Orthorhombic Ca3Mg3Ni4O12 from first principles

This crystal was modelled from Ca3Ni2O6 (I4/mmm; itself a constructed crystal) by replacing 50% of the Ca by Mg in an ordered pattern.

Structure relaxed by r2SCAN in the program VASP. Relaxed separately: PBEsol (VASP).

Computing times, on virtual CPUs of a shared Intel Xeon server
Method | k-points | One run
r2SCAN (VASP) | 6×6×6 | not given
PBEsol (VASP) | 6×6×6 | not given
HSE06 (VASP) | 3×3×3 | not given
PBEsol+DMFT (w2dynamics) | 8×8×8 | 14 min on 16 CPUs
One run is the wall time to compute the 22-atom cell from scratch, at fixed geometry with those k-points, plus any analysis of its bands, orbitals and charges, which differs between methods. DMFT's k-points and times are for primitive cells, which can have fewer atoms, and one run covers its bands and all the iterations of its loop.

A machine-learned potential finds that this structure, once disturbed, distorts and gains at least 87 meV per atom. r2SCAN tends to overstate a metal's moments. r2SCAN often misses the gap of magnetic compounds like this one. The density of states is a broadened average over interpolated bands, and can be 20% or more from the value at the Fermi level itself. Bulk Ca3Mg3Ni4O12 was computed with parallel spins. At its relaxed geometry under PBEsol, one antiparallel start ends within 15 meV per magnetic atom, so the true order is left open. That test may not hold for r2SCAN, which finds much larger moments.

Property | r2SCAN | PBEsol
Formation energy (eV/atom) | −1.964 | −1.779
Spin moment per atom (μB) | 0.18 | 0.15
Volume per atom (Å³) | 11.01 | 10.84
Density of states within 0.4 eV of E_F (states/eV per atom) | 0.22 | 0.38

It has no band gap in r2SCAN, and the states at the Fermi level are mainly Ni d and O p. Dynamical mean-field theory (PBEsol+DMFT in w2dynamics; U = 8.9 eV and J = 0.93 eV on Ni d; a static U of 8 eV on O p) describes the paramagnet at 600 K. Such results depend on U and J, and some true Mott insulators stay metals. The paramagnet is a bad metal, in which d electrons of Ni scatter too strongly to form quasiparticles, so it has no mass enhancement. It has unscreened d moments of up to 1.0 μB.

At 0 K, the machine-learned potential SevenNet-l3i5 finds it unstable, with imaginary vibration at the zone centre (down to 277i cm⁻¹).

{"space_group": "Cmmm (No. 65)", "abc_angstrom": [5.125, 18.433, 5.128], "angles": [90, 90, 90], "sites": [["O", "4i", 0, 0.3016, 0], ["O", "4j", 0, 0.2034, 0.5], ["O", "16r", 0.243, 0.0785, 0.2431], ["Mg", "2a", 0, 0, 0], ["Ca", "2c", 0, 0.5, 0.5], ["Ca", "4i", 0, 0.1795, 0], ["Mg", "4j", 0, 0.3087, 0.5], ["Ni", "4i", 0, 0.4035, 0], ["Ni", "4j", 0, 0.0987, 0.5]]}